Relaxed surfaces of Ho2Pt6B (R-3m)

Miller indices refer to the conventional cell with roughly a = 5.8 Å, c = 15.3 Å. A slab's termination, or an adsorbate's site, needn't be the most stable one. Unless it was free, the lattice is the bulk crystal's, which may come from another functional.

A (0001) slab (3 B, 6 Ho and 18 Pt atoms), relaxed in r2SCAN:
27
Lattice="5.7714 0 0 -2.8857 4.9982 0 0 0 28.106" pbc="T T F"
Pt 1.393 0.804 7.815
Pt 4.378 0.804 7.815
Ho 0 3.332 7.825
Pt 2.886 3.39 7.815
B 2.886 1.666 9.03
Ho 0 0 10.201
Pt -1.416 2.514 10.412
Pt 1.416 2.514 10.412
Pt 0 4.968 10.412
Pt 0 1.695 12.767
Ho 2.886 1.666 12.842
Pt -1.417 4.15 12.767
Pt 1.417 4.15 12.767
B 0 0 14.053
Pt 1.468 0.848 15.339
Pt 4.303 0.848 15.339
Ho 0 3.332 15.264
Pt 2.886 3.303 15.339
Pt 2.886 0.03 17.694
Pt 1.469 2.484 17.694
Pt 4.302 2.484 17.694
Ho 0 0 17.905
B 0 3.332 19.076
Pt 0 1.609 20.291
Ho 2.886 1.666 20.281
Pt -1.493 4.194 20.291
Pt 1.493 4.194 20.291

A (10-11) slab (3 B, 6 Ho and 18 Pt atoms), relaxed in r2SCAN:
27
Lattice="5.7714 0 0 -2.8857 5.3107 0 0 0 27.2721" pbc="T T F"
Ho 2.886 1.858 7.625
Pt -1.503 4.578 7.713
Pt 1.503 4.578 7.713
Pt 0 1.698 7.771
B 0 3.588 8.802
Ho 0 0.003 10.063
Pt 2.886 0.119 10.097
Pt 1.479 2.66 10.105
Pt 4.292 2.66 10.105
Pt 1.47 0.966 12.431
Pt 4.301 0.966 12.431
Ho 0 3.6 12.425
Pt 2.886 3.485 12.464
B 0 0 13.636
Ho 2.886 1.711 14.847
Pt 0 1.825 14.808
Pt -1.415 4.345 14.841
Pt 1.415 4.345 14.841
Pt -1.407 2.65 17.167
Pt 1.407 2.65 17.167
Pt 0 5.192 17.175
Ho 2.886 5.307 17.209
B 2.886 1.723 18.47
Pt 2.886 3.612 19.501
Pt 1.382 0.733 19.559
Pt 4.389 0.733 19.559
Ho 0 3.453 19.647
